Relaxed structures from a DFT study of these cases:
- an O vacancy with added F near the interface of amorphous HfO2 on amorphous Al2O3
- an O vacancy near the interface of amorphous HfO2 on amorphous Al2O3

They can include metastable forms and reference structures, such as a clean host or a free molecule. Learned potentials proposed many of the starting structures, and made any amorphous part.

A periodic cell (Al52FHf40O158, charge -1), relaxed in r2SCAN:
251
Lattice="11 0 0 0 11 0 0 0 23.3476" pbc="T T T"
O 0.845 4.501 0.133
Hf 0.18 6.535 0.152
Hf 1.271 9.447 0.321
O 2.499 0.128 0.548
Hf 4.774 2.342 0.489
O 9.755 3.06 0.495
O 3.841 5.388 0.486
O 7.294 7.294 0.574
Hf 8.262 1.814 0.758
Hf 4.635 9.905 0.885
Hf 8.233 8.961 1.018
O 1.849 7.507 1.098
O 10.236 8.274 1.11
O 4.515 7.763 1.276
O 7.568 4.999 1.55
O 8.722 10.992 1.479
O 1.072 1.909 1.702
O 6.443 9.806 1.715
Hf 5.415 5.822 1.85
O 5.167 3.791 1.995
O 10.307 5.693 2.01
O 4.437 1.268 2.078
Hf 0.155 3.776 2.132
O 1.107 9.696 2.386
O 7.123 1.743 2.617
O 3.638 9.939 2.593
Hf 2.445 0.69 2.772
O 1.724 4.365 3.046
Hf 2.967 8.028 2.998
Hf 10.761 8.19 3.134
O 8.527 8.988 3.123
Hf 8.492 5.252 3.283
O 3.971 6.304 3.326
Hf 7.483 10.868 3.298
O 9.615 3.487 3.511
O 6.666 6.466 3.475
Hf 5.304 2.638 3.703
O 1.319 7.077 3.673
O 3.495 1.831 4.196
O 9.454 6.923 4.209
O 7.17 4.006 4.333
O 1.269 0.845 4.425
O 8.971 0.574 4.523
O 4.523 4.247 4.635
Hf 2.581 5.239 4.6
Hf 7.476 7.95 4.709
O 6.408 9.798 4.681
O 3.212 8.65 4.873
O 10.82 9.135 4.91
Hf 8.417 2.541 5.073
O 6.445 1.666 5.246
Hf 10.786 0.086 5.467
O 1.901 3.571 5.602
Hf 5.684 5.609 5.65
O 7.704 6.137 5.849
O 5.732 7.649 5.797
O 1.247 6.095 6.042
Hf 4.624 9.341 5.987
O 4.164 0.32 6.144
Hf 2.608 1.677 6.134
Hf 10.43 7.197 6.135
O 10.29 2.118 6.217
O 9.987 5.093 6.171
O 8.611 8.648 6.193
O 3.765 5.979 6.407
O 1.397 0.048 6.84
O 8.093 3.196 6.942
Hf 0.585 4.143 7.02
O 4.291 2.852 7.062
Hf 5.65 1.302 7.23
O 0.836 8.255 7.317
O 9.885 10.664 7.397
O 6.204 5.007 7.52
Hf 8.357 5.126 7.536
O 7.72 0.87 7.611
Hf 2.475 7.015 7.633
Hf 7.907 9.883 7.555
O 5.87 10.163 7.666
O 3.651 8.752 7.777
O 1.552 2.451 7.888
O 9.515 6.932 7.907
Hf 9.423 1.864 8.138
O 1.48 5.347 8.373
Hf 0.583 9.984 8.376
O 10.034 3.869 8.499
Hf 4.84 4.048 8.675
O 3.832 0.858 8.751
O 5.973 2.403 8.998
O 4.111 5.918 9.31
O 8.336 9.3 9.346
O 10.943 0.861 9.423
Hf 4.222 9.953 9.393
O 8.271 5.494 9.598
Hf 2.157 1.678 9.68
O 3.124 3.534 9.73
O 2.064 10.405 9.739
O 2.175 7.355 9.834
Hf 9.349 7.386 9.893
O 10.929 8.705 9.901
O 5.727 8.487 9.964
O 8.845 2.262 10.072
Hf 2.151 5.275 10.263
O 5.745 10.981 10.442
Hf 9.474 4.157 10.644
O 0.677 3.968 10.68
Hf 5.472 1.921 10.948
O 5.531 4.002 10.899
Hf 4.488 7.183 10.856
Hf 7.164 9.664 11.036
O 10.302 6.146 11.162
O 3.579 8.996 11.177
Hf 1.466 8.958 11.327
Hf 10.118 0.957 11.357
O 3.6 1.552 11.383
O 8.197 7.901 11.425
O 1.183 1.592 11.692
O 8.177 0.298 11.763
O 3.079 6.035 11.95
O 10.905 10.155 12.037
O 6.019 6.542 12.073
O 10.067 2.817 12.232
Al 6.302 4.802 12.23
O 8.087 4.577 12.3
Al 0.769 3.341 12.355
O 6.373 1.992 12.754
O 1.028 7.568 12.769
Al 2.589 1.293 12.886
Al 10.608 6.449 12.909
Al 7.393 7.417 12.956
O 6.727 9.159 12.961
O 0.482 4.923 13.229
O 2.047 10.425 13.163
Al 8.016 1.198 13.388
O 2.161 3.072 13.502
O 9.771 0.683 13.64
Al 2.614 6.736 13.561
O 8.989 6.836 13.736
O 4.08 0.663 13.787
Al 0.258 10.565 13.828
O 3.525 8.251 13.874
O 6.233 4.452 14.001
Al 8 4.269 14.115
Al 5.52 1.5 14.265
O 4.199 5.919 14.32
Al 3.477 10 14.256
O 8.534 2.651 14.378
O 6.908 0.398 14.585
Al 1.558 4.345 14.737
O 6.63 7.334 14.684
Al 6.753 9.617 14.685
O 0.857 1.095 14.789
Al 10.222 2.032 14.893
Al 4.811 7.499 14.914
O 1.727 6.182 15.012
O 10.84 9.541 15.229
Al 4.806 4.523 15.254
O 5.095 9.482 15.313
O 10.972 3.667 15.42
O 5.05 2.686 15.471
O 8.219 9.092 15.516
Al 8.32 7.185 15.614
O 8.406 5.062 15.715
O 2.889 10.479 15.862
O 3.044 4.413 16.067
O 9.55 1.094 16.245
O 10.055 6.877 16.216
Al 1.762 0.769 16.273
Al 9.246 10.275 16.377
Al 10.36 5.069 16.467
Al 0.045 8.314 16.529
O 4.236 7.228 16.613
Al 2.483 6.223 16.748
O 5.659 4.953 16.879
Al 4.301 10.227 16.999
O 2.479 2.043 17.096
Al 5.33 2.329 17.203
Al 7.416 4.731 17.196
O 1.634 7.834 17.207
O 7.115 2.855 17.263
O 0.992 5.226 17.317
O 7.401 7.033 17.293
Al 8.358 1.606 17.423
F 0.627 0.181 17.456
O 5.215 0.647 17.504
O 7.887 10.918 17.524
Al 2.476 3.677 17.695
Al 5.667 7.514 17.66
O 10.095 9.376 17.655
O 5.48 9.217 17.934
O 9.781 4.382 17.992
O 2.97 10.114 18.311
O 4.38 3.25 18.447
O 3.209 5.479 18.514
Al 4.954 5.024 18.582
Al 6.758 10.225 18.646
Al 2.177 8.594 18.69
O 7.642 5.062 18.937
O 9.046 2.025 18.966
Al 0.217 4.897 19.038
Al 10.803 10.403 19.015
O 1.292 3.473 19.06
O 5.58 6.633 19.169
Al 7.953 6.961 19.18
Al 8.841 3.799 19.484
O 9.645 6.986 19.507
O 7.523 8.826 19.456
Al 2.761 0.254 19.625
O 0.727 8.992 19.599
O 0.996 0.531 19.816
O 1.014 6.219 19.922
O 3.126 7.864 19.955
O 6.734 0.37 20.094
O 2.932 1.872 20.233
O 9.542 10.805 20.24
Al 1.182 2.236 20.269
Al 4.084 3.164 20.326
O 5.432 4.462 20.311
Al 8.311 1.249 20.432
Al 2.691 6.115 20.442
Al 10.98 7.585 20.384
O 10.267 4.142 20.533
O 3.926 10.502 20.7
O 7.873 3.007 20.791
Al 5.856 6.096 21.026
O 7.401 6.95 21.037
O 3.028 4.412 21.078
Al 4.128 8.734 21.196
Al 7.352 8.697 21.203
Al 5.413 0.283 21.342
O 5.168 2.224 21.402
Al 6.469 3.474 21.643
O 4.508 6.981 21.744
O 5.792 9.35 21.72
O 0.61 2.41 21.941
Al 9.695 10.644 21.988
O 0.173 8.079 22.113
O 8.594 1.006 22.239
Al 10.452 3.846 22.325
O 2.059 6.286 22.279
O 6.495 5.077 22.428
O 8.557 9.323 22.358
O 9.549 5.518 22.703
Al 2.585 4.535 22.831
O 3.185 8.914 22.781
O 0.176 10.932 22.873
O 5.263 0.446 23.104
O 2.91 2.772 23.236
Al 1.443 1.525 23.317
O 6.713 2.722 23.299
Al 7.885 5.753 23.285
Al 3.387 7.078 23.28

A periodic cell (Al52FHf40O158, charge +1), relaxed in HSE06:
251
Lattice="11 0 0 0 11 0 0 0 23.3476" pbc="T T T"
Al 3.33 7.123 0.069
O 0.789 4.522 0.172
Hf 0.093 6.556 0.255
Hf 1.225 9.498 0.365
O 2.446 0.164 0.546
Hf 4.717 2.259 0.457
O 9.686 3.079 0.518
O 3.782 5.411 0.532
O 7.264 7.355 0.477
Hf 8.194 1.828 0.775
Hf 4.578 9.957 1.016
O 10.155 8.276 1.14
Hf 8.171 8.99 1.052
O 1.788 7.587 1.175
O 4.474 7.769 1.369
O 8.646 0.006 1.468
O 7.458 5.058 1.598
O 1.018 1.941 1.708
O 6.385 9.803 1.804
Hf 5.33 5.756 1.912
O 4.423 1.115 2.025
O 5.069 3.711 1.968
O 10.211 5.657 2.02
Hf 0.098 3.785 2.169
O 0.93 9.859 2.368
O 7.077 1.745 2.599
O 3.471 9.907 2.662
Hf 2.374 0.702 2.773
O 1.649 4.411 3.086
Hf 2.913 7.982 3.096
Hf 10.68 8.346 3.168
O 8.491 9.032 3.152
Hf 8.444 5.274 3.342
O 3.897 6.25 3.356
Hf 7.426 10.887 3.362
O 9.558 3.503 3.537
O 6.591 6.464 3.516
Hf 5.309 2.602 3.689
O 1.19 7.197 3.719
O 3.504 1.802 4.16
O 9.433 6.965 4.189
O 7.107 3.961 4.325
O 8.988 0.573 4.485
O 1.282 0.848 4.459
O 4.535 4.212 4.619
Hf 2.619 5.135 4.646
Hf 7.48 7.937 4.731
O 6.39 9.756 4.725
O 3.247 8.52 4.968
O 10.783 9.164 4.988
Hf 8.408 2.516 5.053
O 6.473 1.563 5.166
Hf 10.781 0.113 5.491
O 1.911 3.499 5.601
Hf 5.729 5.563 5.63
O 7.761 6.038 5.738
O 5.792 7.595 5.887
Hf 4.661 9.279 6.039
O 4.183 0.258 6.13
Hf 2.634 1.62 6.121
O 10.065 5.091 6.146
O 1.333 6.044 6.06
Hf 10.529 7.18 6.099
O 10.298 2.086 6.194
O 8.592 8.605 6.223
O 3.822 5.869 6.459
O 1.413 0.021 6.846
O 8.119 3.172 6.912
O 4.339 2.799 7.01
Hf 0.636 4.12 7.034
Hf 5.666 1.241 7.204
O 0.917 8.203 7.321
O 9.901 10.627 7.412
O 7.737 0.823 7.523
O 6.28 4.994 7.503
Hf 8.425 5.112 7.482
Hf 7.926 9.836 7.577
Hf 2.556 6.953 7.65
O 5.888 10.126 7.7
O 3.7 8.694 7.841
O 1.596 2.421 7.87
O 9.578 6.929 7.864
Hf 9.431 1.805 8.088
O 10.066 3.818 8.435
O 1.513 5.329 8.407
Hf 0.628 9.935 8.364
Hf 4.884 4.026 8.608
O 3.865 0.812 8.748
O 5.993 2.357 8.94
O 4.121 5.883 9.296
O 10.982 0.81 9.389
O 8.365 9.25 9.376
Hf 4.259 9.929 9.43
O 8.354 5.487 9.532
Hf 2.184 1.643 9.656
O 3.203 3.481 9.709
O 2.099 10.339 9.754
O 2.251 7.3 9.935
Hf 9.39 7.345 9.864
O 10.985 8.657 9.9
O 8.879 2.193 10
O 5.76 8.462 10.01
Hf 2.218 5.211 10.277
Hf 9.561 4.084 10.522
O 5.789 10.949 10.469
O 0.773 3.836 10.598
O 5.601 3.988 10.79
Hf 5.481 1.903 10.882
Hf 4.502 7.149 10.852
O 10.452 6.071 11.036
Hf 7.205 9.616 11.063
O 3.611 8.959 11.237
Hf 10.127 0.879 11.294
Hf 1.499 8.891 11.331
O 3.627 1.491 11.356
O 8.329 7.881 11.496
O 1.208 1.468 11.643
O 8.177 0.297 11.745
Al 6.486 4.772 12.038
O 3.18 5.941 12.013
O 6.093 6.506 12.019
O 10.114 2.733 12.129
O 8.221 4.478 12.05
O 10.911 10.093 12.057
Al 0.807 3.204 12.247
O 6.352 2.043 12.713
Al 2.625 1.225 12.828
Al 10.674 6.325 12.776
O 1.079 7.458 12.829
Al 7.428 7.34 12.963
O 6.772 9.091 12.994
O 0.512 4.809 13.155
O 2.058 10.403 13.201
Al 8.019 1.316 13.312
O 2.157 2.976 13.406
O 9.733 0.695 13.635
O 9.005 6.401 13.607
Al 2.696 6.635 13.596
O 4.088 0.662 13.817
O 6.551 4.618 13.83
Al 0.234 10.598 13.789
Al 8.328 4.542 13.941
O 3.514 8.191 13.98
Al 5.53 1.535 14.239
O 8.591 2.807 14.258
Al 3.487 9.982 14.273
O 6.945 0.463 14.529
O 4.325 5.889 14.503
Al 1.438 4.169 14.621
O 0.815 1.155 14.73
O 6.705 7.288 14.738
Al 6.793 9.697 14.657
Al 10.153 2.073 14.846
Al 4.876 7.546 14.985
Al 5.361 4.638 15.101
O 1.93 5.897 15.079
O 10.832 9.64 15.245
O 5.138 9.484 15.304
O 5.187 2.866 15.356
O 10.868 3.717 15.415
O 8.223 9.124 15.538
O 8.448 5.166 15.771
Al 8.239 7.235 15.804
O 2.886 10.515 15.876
O 2.574 3.586 16.018
Al 1.731 0.791 16.146
O 9.544 1.153 16.236
O 10.034 6.997 16.212
Al 9.258 10.352 16.339
Al 10.283 5.139 16.454
Al 0.023 8.427 16.532
O 4.246 7.383 16.68
O 2.25 2.403 16.823
O 5.833 4.976 16.837
Al 2.497 6.435 16.753
Al 4.338 10.278 16.997
O 5.112 0.792 17.145
Al 5.426 2.446 17.114
O 1.625 7.955 17.187
O 7.207 2.861 17.269
Al 7.591 4.661 17.266
O 0.87 5.374 17.354
O 7.397 7.167 17.434
F 0.756 0.437 17.494
Al 8.416 1.62 17.478
O 7.913 10.946 17.551
O 10.161 9.54 17.655
Al 2.046 4.015 17.755
Al 5.651 7.612 17.778
O 9.624 4.437 17.969
O 3.235 5.351 18.026
O 5.539 9.342 18.024
O 2.989 10.2 18.348
O 4.542 3.226 18.439
Al 4.978 4.991 18.481
Al 2.167 8.686 18.71
Al 6.938 10.157 18.741
O 9.081 2.041 19.03
O 7.588 5.097 19.003
O 1.027 3.596 19.098
Al 10.77 10.465 19.096
Al 10.966 5.155 19.177
O 5.401 6.614 19.172
Al 8.038 6.93 19.232
Al 8.759 3.792 19.549
O 9.796 6.793 19.48
O 7.718 8.792 19.52
O 0.692 9.026 19.606
Al 2.708 0.294 19.7
O 0.95 0.571 19.892
O 2.848 1.991 20.029
O 1.127 6.276 19.982
O 3.091 7.941 19.98
O 6.72 0.366 20.082
Al 1.102 2.315 20.27
Al 4.066 3.207 20.278
O 5.383 4.477 20.32
O 9.497 10.82 20.281
Al 0.042 7.61 20.443
Al 8.272 1.264 20.469
O 10.12 4.246 20.606
O 7.753 2.982 20.772
Al 2.717 6.28 20.772
O 3.827 10.572 20.805
Al 5.792 6.093 21.01
O 7.363 6.924 20.983
O 2.994 4.482 21.083
Al 4.077 8.784 21.247
Al 5.393 0.268 21.334
Al 7.354 8.654 21.254
O 5.068 2.216 21.41
O 5.766 9.32 21.562
Al 6.383 3.487 21.655
O 4.373 6.945 21.726
O 0.554 2.475 21.941
Al 9.641 10.677 22.035
O 0.136 8.097 22.149
O 8.55 1.039 22.251
Al 10.386 3.896 22.384
O 6.453 5.098 22.422
O 1.991 6.326 22.424
O 8.515 9.353 22.386
O 9.489 5.56 22.759
Al 2.537 4.536 22.88
O 3.188 8.928 22.851
O 0.138 10.976 22.877
O 5.283 0.374 23.091
O 2.858 2.777 23.229
Al 1.363 1.554 23.327
O 6.636 2.723 23.292
Al 7.816 5.764 23.333

A periodic cell (Al52FHf40O158, net moment 1 μB), relaxed in HSE06:
251
Lattice="11 0 0 0 11 0 0 0 23.3476" pbc="T T T"
Al 3.357 7.161 0.046
O 0.802 4.532 0.153
Hf 0.097 6.572 0.207
O 7.307 7.379 0.431
Hf 1.252 9.514 0.376
Hf 4.762 2.288 0.454
O 9.723 3.087 0.512
O 3.789 5.45 0.548
O 2.47 0.182 0.566
Hf 8.25 1.821 0.777
Hf 8.206 9.005 1.043
Hf 4.6 9.973 0.988
O 10.197 8.3 1.126
O 1.809 7.605 1.16
O 4.495 7.804 1.35
O 8.696 0.008 1.497
O 7.475 5.095 1.573
O 1.044 1.957 1.701
O 6.417 9.831 1.766
Hf 5.344 5.777 1.908
O 4.461 1.155 2.029
O 5.103 3.741 1.966
O 10.223 5.684 1.998
Hf 0.115 3.803 2.147
O 0.978 9.839 2.389
O 7.118 1.754 2.611
O 3.517 9.935 2.651
Hf 2.403 0.72 2.776
O 1.667 4.422 3.073
Hf 2.932 8.013 3.078
O 8.504 9.016 3.143
Hf 10.71 8.307 3.161
Hf 8.454 5.284 3.319
O 3.92 6.283 3.355
Hf 7.449 10.886 3.353
O 9.575 3.516 3.518
O 6.611 6.477 3.506
Hf 5.325 2.618 3.686
O 1.231 7.171 3.71
O 3.516 1.821 4.161
O 9.451 6.957 4.192
O 7.124 3.973 4.309
O 8.997 0.564 4.493
O 1.295 0.849 4.458
O 4.541 4.235 4.607
Hf 2.616 5.169 4.636
Hf 7.49 7.944 4.729
O 6.399 9.761 4.711
Hf 8.422 2.518 5.038
O 3.25 8.555 4.95
O 10.805 9.148 4.975
O 6.476 1.582 5.17
Hf 10.799 0.1 5.494
O 1.916 3.524 5.595
Hf 5.731 5.576 5.63
O 7.761 6.054 5.745
O 5.79 7.606 5.873
Hf 4.66 9.29 6.042
O 4.178 0.267 6.128
Hf 2.635 1.638 6.125
O 1.341 6.062 6.074
Hf 10.53 7.193 6.12
O 10.302 2.08 6.178
O 10.073 5.106 6.154
O 8.603 8.616 6.218
O 3.828 5.876 6.471
O 1.413 0.023 6.855
O 8.129 3.179 6.892
O 4.33 2.805 6.997
Hf 0.646 4.135 7.038
Hf 5.668 1.249 7.198
O 0.919 8.206 7.344
O 9.906 10.625 7.412
O 7.742 0.828 7.526
O 6.282 5 7.498
Hf 8.429 5.113 7.483
Hf 7.931 9.841 7.579
Hf 2.562 6.954 7.682
O 5.894 10.134 7.685
O 3.697 8.706 7.842
O 1.59 2.43 7.859
O 9.572 6.941 7.873
Hf 9.442 1.804 8.082
O 10.066 3.816 8.427
O 1.505 5.335 8.426
Hf 0.63 9.938 8.391
Hf 4.868 4.048 8.595
O 3.864 0.828 8.759
O 5.991 2.378 8.913
O 4.099 5.899 9.292
O 10.98 0.812 9.389
O 8.353 9.242 9.376
Hf 4.236 9.94 9.448
O 8.358 5.485 9.527
Hf 2.152 1.66 9.672
O 3.202 3.489 9.703
O 2.095 10.346 9.767
Hf 9.394 7.338 9.882
O 10.979 8.661 9.925
O 8.879 2.183 9.988
O 2.249 7.301 9.963
O 5.733 8.469 10.014
Hf 2.2 5.207 10.307
Hf 9.558 4.066 10.523
O 5.778 10.955 10.461
O 0.793 3.775 10.573
Hf 5.43 1.909 10.836
O 5.577 4 10.754
Hf 4.473 7.157 10.871
O 10.475 6.042 11.024
Hf 7.186 9.608 11.062
Hf 10.112 0.87 11.314
O 3.586 1.483 11.333
O 3.597 8.97 11.263
Hf 1.479 8.896 11.395
O 8.321 7.877 11.499
O 1.184 1.445 11.647
O 8.148 0.295 11.731
O 8.191 4.441 12.014
Al 6.467 4.765 12.012
O 3.185 5.932 12.033
O 6.086 6.504 12.006
O 10.112 2.737 12.124
O 10.893 10.095 12.082
Al 0.817 3.193 12.256
O 6.309 2.057 12.659
Al 2.602 1.202 12.824
Al 10.692 6.262 12.783
O 1.069 7.429 12.848
Al 7.418 7.327 12.97
O 6.758 9.088 12.992
O 0.568 4.77 13.127
O 2.031 10.384 13.193
Al 7.977 1.318 13.29
O 2.184 2.936 13.393
O 9.701 0.706 13.604
O 8.998 6.33 13.554
Al 2.691 6.566 13.656
O 4.079 0.644 13.76
O 6.519 4.609 13.802
Al 0.224 10.632 13.838
Al 8.306 4.535 13.926
O 3.461 8.172 14.044
Al 5.483 1.56 14.17
O 8.516 2.794 14.224
Al 3.437 9.989 14.3
O 6.882 0.487 14.504
O 4.306 5.891 14.541
Al 6.743 9.721 14.647
Al 1.433 3.988 14.73
O 6.68 7.288 14.735
O 0.778 1.171 14.757
Al 10.105 2.078 14.818
Al 5.369 4.654 15.101
O 1.893 5.742 15.088
Al 4.839 7.551 15.054
O 10.736 9.614 15.21
O 5.138 2.862 15.347
O 10.714 3.76 15.31
O 5.095 9.538 15.306
O 8.139 9.158 15.569
O 8.344 5.177 15.766
O 2.859 10.643 15.843
Al 8.159 7.274 15.853
O 2.162 3.019 16.109
Al 1.854 1.107 16.222
O 9.443 1.166 16.178
O 9.94 7.019 16.156
Al 9.241 10.366 16.321
Al 10.164 5.129 16.408
Al 10.97 8.419 16.504
O 4.362 7.464 16.744
Al 2.125 6.197 16.802
O 5.824 4.889 16.863
Al 4.255 10.216 16.982
Al 5.41 2.503 17.103
O 1.57 7.878 17.137
F 0.608 0.524 17.343
O 4.909 0.856 17.272
O 7.152 2.814 17.322
Al 7.608 4.612 17.311
O 0.636 5.428 17.364
Al 8.431 1.637 17.498
O 7.378 7.194 17.492
O 10.133 9.539 17.635
O 7.901 10.976 17.576
O 2.814 1.471 17.825
Al 2.575 3.395 17.795
O 3.169 5.199 17.828
Al 5.673 7.709 17.849
O 9.505 4.303 17.873
O 5.59 9.446 18.042
O 3.005 10.004 18.29
O 4.407 3.259 18.423
Al 4.888 5.061 18.426
Al 2.136 8.586 18.679
Al 6.993 10.18 18.798
O 9.085 2.052 19.048
O 1.222 3.484 18.972
O 7.607 5.107 19.041
Al 10.829 10.483 19.026
Al 0.164 5.02 19.061
O 5.334 6.629 19.186
Al 8.056 6.924 19.255
Al 2.821 0.425 19.397
Al 8.824 3.822 19.545
O 9.783 6.767 19.471
O 7.722 8.795 19.572
O 0.666 8.99 19.559
O 1.036 0.58 19.752
O 1.17 6.25 19.932
O 3.067 7.929 20.002
O 6.777 0.408 20.119
O 2.884 1.988 20.332
Al 1.141 2.28 20.269
O 5.401 4.462 20.271
O 9.568 10.847 20.259
Al 4.063 3.241 20.409
Al 0.03 7.568 20.384
Al 8.337 1.286 20.495
O 10.285 4.194 20.514
O 3.904 10.613 20.608
Al 2.718 6.32 20.802
O 7.894 3.041 20.86
Al 5.766 6.086 20.992
O 7.339 6.914 20.998
O 3.028 4.543 21.129
Al 4.064 8.856 21.187
Al 5.396 0.293 21.302
Al 7.339 8.641 21.298
O 5.157 2.255 21.434
O 5.761 9.341 21.592
Al 6.458 3.497 21.663
O 4.378 6.972 21.737
O 0.562 2.449 21.942
Al 9.69 10.65 21.998
O 0.104 8.058 22.1
O 8.606 1.019 22.268
Al 10.418 3.88 22.346
O 6.424 5.099 22.426
O 1.99 6.355 22.437
O 8.534 9.363 22.38
O 9.497 5.525 22.705
O 3.192 8.975 22.817
Al 2.554 4.569 22.91
O 0.169 10.956 22.864
O 5.252 0.4 23.062
O 2.896 2.814 23.249
Al 1.414 1.573 23.316
O 6.695 2.728 23.315
Al 7.823 5.775 23.289
